Relaxed surfaces of MgSnO3 (R-3)

Miller indices refer to the conventional cell with roughly a = 5.3 Å, c = 14.1 Å. A slab's termination, or an adsorbate's site, needn't be the most stable one. Unless it was free, the lattice is the bulk crystal's, which may come from another functional.

A (11-20) slab (8 Mg, 24 O and 8 Sn atoms), relaxed in r2SCAN+rVV10:
40
Lattice="5.5788 0 0 0.6295 7.6379 0 0 0 24.3009" pbc="T T F"
O 3.174 5.6 7.175
O 0.996 0.769 7.481
O 5.11 3.02 7.471
Sn 4.704 1.232 8.2
Mg 4.643 4.813 8.17
Sn 1.862 6.545 8.177
Mg 1.407 2.756 8.282
O 5.356 6.889 8.726
O 1.188 4.649 8.999
O 3.038 1.908 9.197
O 0.178 1.89 9.889
O 4.001 4.576 10.088
O 2.551 6.869 10.065
Sn 4.168 2.705 10.844
Sn 2.046 4.962 10.824
Mg 4.548 6.536 10.771
Mg 1.726 1.073 10.883
O 3.71 0.775 11.622
O 2.211 3.072 11.568
O 0.5 5.744 11.862
O 3.233 5.712 12.439
O 0.893 0.747 12.733
O 4.973 3.044 12.679
Mg 1.379 2.746 13.418
Sn 4.515 1.114 13.456
Mg 4.764 4.921 13.53
Sn 1.687 6.495 13.477
O 1.182 4.587 14.236
O 5.311 6.881 14.213
O 2.926 1.929 14.412
O 5.645 1.911 15.104
O 2.545 6.808 15.302
O 3.956 4.568 15.575
Mg 1.697 1.063 16.018
Sn 3.979 2.587 16.101
Sn 1.872 4.912 16.124
Mg 4.67 6.644 16.131
O 3.573 0.799 16.83
O 2.108 3.05 16.82
O 0.559 5.857 17.126

A (11-20) slab (12 Mg, 36 O and 12 Sn atoms), relaxed in r2SCAN+rVV10 with the first 22 atoms held:
60
Lattice="5.5788 0 0 0.6295 7.6379 0 0 0 29.5555" pbc="T T F"
O 0.497 5.718 11.886
O 3.236 5.739 12.415
O 0.894 0.745 12.695
O 4.986 3.038 12.656
Sn 4.526 1.125 13.464
Mg 1.413 2.723 13.464
Mg 4.795 4.915 13.464
Sn 1.682 6.513 13.464
O 5.315 6.893 14.234
O 1.222 4.6 14.272
O 2.972 1.899 14.514
O 5.711 1.92 15.042
O 3.998 4.564 15.322
O 2.512 6.857 15.283
Mg 1.691 1.096 16.091
Sn 4.157 2.694 16.091
Sn 2.051 4.944 16.091
Mg 4.517 6.542 16.091
O 3.697 0.781 16.9
O 2.211 3.074 16.861
O 0.497 5.718 17.141
O 3.236 5.739 17.669
O 3.159 5.576 7.176
O 0.994 0.758 7.474
O 5.11 3.017 7.465
Sn 4.705 1.227 8.191
Mg 4.636 4.807 8.169
Sn 1.854 6.534 8.177
Mg 1.406 2.754 8.28
O 5.348 6.884 8.721
O 1.181 4.642 9.01
O 3.037 1.902 9.195
O 0.181 1.887 9.877
O 4 4.569 10.086
O 2.541 6.864 10.061
Sn 4.172 2.695 10.837
Sn 2.05 4.953 10.83
Mg 4.541 6.535 10.777
Mg 1.728 1.075 10.871
O 3.712 0.773 11.63
O 2.222 3.068 11.588
O 4.971 3.045 17.925
O 0.882 0.751 17.967
Sn 4.511 1.124 18.718
Mg 1.376 2.744 18.684
Sn 1.683 6.504 18.726
Mg 4.771 4.921 18.779
O 1.192 4.592 19.495
O 5.312 6.887 19.47
O 2.923 1.932 19.679
O 5.646 1.917 20.36
O 2.552 6.815 20.545
O 3.964 4.573 20.834
Mg 1.698 1.065 21.276
Sn 3.977 2.591 21.364
Sn 1.879 4.923 21.378
Mg 4.676 6.65 21.387
O 3.573 0.802 22.091
O 2.11 3.061 22.081
O 0.574 5.88 22.38
